Relaxed structures: Al0.75Ga0.25Sb/InAs on GaSb(110)

Each layer is strained to the substrate's lattice, and an alloy is one quasirandom cell.

A superlattice of the two layers (Al24As32Ga8In32Sb32), relaxed in r2SCAN:
128
Lattice="8.6394 0 0 0 12.218 0 0 0 34.6495" pbc="T T T"
Al 0 0.117 1.036
Al 4.319 0.116 1.043
Al -0.001 6.224 1.041
Al 4.32 6.224 1.036
Sb 2.161 4.69 1.13
Sb 6.478 4.688 1.132
Sb 2.16 10.798 1.139
Sb 6.479 10.798 1.134
Sb 0.001 1.631 3.245
Sb 4.319 1.624 3.259
Al 2.162 3.172 3.306
Al 6.478 3.172 3.311
Sb 0 7.735 3.255
Sb 4.32 7.73 3.251
Al 2.163 9.272 3.314
Al 6.477 9.275 3.308
Al 0.002 0.12 5.441
Ga 4.317 0.11 5.441
Ga 0.003 6.231 5.44
Ga 4.317 6.23 5.439
Sb 2.16 4.702 5.479
Sb 6.48 4.706 5.482
Sb 2.165 10.796 5.49
Sb 6.475 10.805 5.478
Sb 0 1.636 7.628
Sb 4.32 1.628 7.619
Sb 0.007 7.744 7.62
Sb 4.316 7.739 7.621
Al 2.162 3.173 7.656
Al 6.478 3.174 7.657
Ga 2.165 9.272 7.654
Al 6.478 9.28 7.654
Al 0.003 0.111 9.811
Al 4.318 0.109 9.811
Sb 2.162 4.681 9.849
Sb 6.478 4.685 9.847
Al 0.003 6.224 9.812
Al 4.317 6.224 9.813
Sb 2.16 10.781 9.837
Sb 6.48 10.788 9.848
Sb 0.003 1.632 11.998
Sb 4.318 1.625 12.005
Al 2.162 3.173 12.046
Al 6.479 3.172 12.044
Sb 0 7.739 12.004
Sb 4.321 7.736 12.003
Al 2.163 9.275 12.041
Al 6.478 9.278 12.046
Al 0 0.118 14.181
Ga 4.318 0.111 14.176
Sb 2.16 4.695 14.235
Sb 6.48 4.696 14.235
Ga 0.002 6.224 14.171
Ga 4.319 6.223 14.172
Sb 2.166 10.795 14.235
Sb 6.474 10.8 14.235
Sb 0 1.646 16.347
Sb 4.32 1.635 16.334
Sb 0.003 7.745 16.33
Sb 4.321 7.739 16.335
Al 2.162 3.178 16.442
Al 6.477 3.178 16.442
Ga 2.166 9.261 16.412
Al 6.478 9.285 16.437
As 2.161 4.482 18.515
As 6.478 4.486 18.512
As 2.161 10.579 18.49
As 6.48 10.591 18.509
In 4.315 12.115 18.548
In 0.003 6.013 18.55
In 4.317 6.013 18.557
In 0.006 12.114 18.553
As 0.001 1.412 20.708
As 4.319 1.412 20.704
In 2.16 2.933 20.665
In 6.479 2.933 20.66
As 0 7.525 20.707
As 4.319 7.527 20.71
In 2.159 9.047 20.653
In 6.48 9.045 20.662
As 2.159 4.468 22.819
As 6.479 4.466 22.817
As 2.159 10.576 22.813
As 6.479 10.577 22.818
In -0.001 5.991 22.853
In 4.32 5.991 22.855
In 0 12.1 22.856
In 4.319 12.101 22.853
As -0.001 1.416 25.002
As 4.319 1.416 25.001
In 2.159 2.94 24.973
In 6.479 2.94 24.972
As 0 7.525 25
As 4.319 7.525 25.001
In 2.159 9.049 24.969
In 6.479 9.049 24.972
As 2.159 4.472 27.125
As 6.479 4.472 27.124
As 2.159 10.58 27.123
As 6.479 10.581 27.124
In 0 5.996 27.154
In 4.319 5.996 27.154
In 0 12.104 27.154
In 4.319 12.104 27.154
As 0 1.415 29.308
As 4.319 1.415 29.309
In 2.159 2.939 29.269
In 6.479 2.939 29.269
As -0.001 7.524 29.309
As 4.319 7.524 29.309
In 2.159 9.047 29.269
In 6.479 9.047 29.269
As 2.159 4.472 31.415
As 6.479 4.472 31.416
As 2.159 10.58 31.416
As 6.479 10.581 31.415
In -0.001 5.993 31.467
In 4.319 5.992 31.466
In -0.001 12.1 31.463
In 4.319 12.101 31.466
As 0 1.427 33.615
As 4.319 1.427 33.621
In 2.159 2.955 33.566
In 6.479 2.955 33.567
As -0.001 7.538 33.621
As 4.319 7.539 33.618
In 2.159 9.067 33.57
In 6.479 9.066 33.567
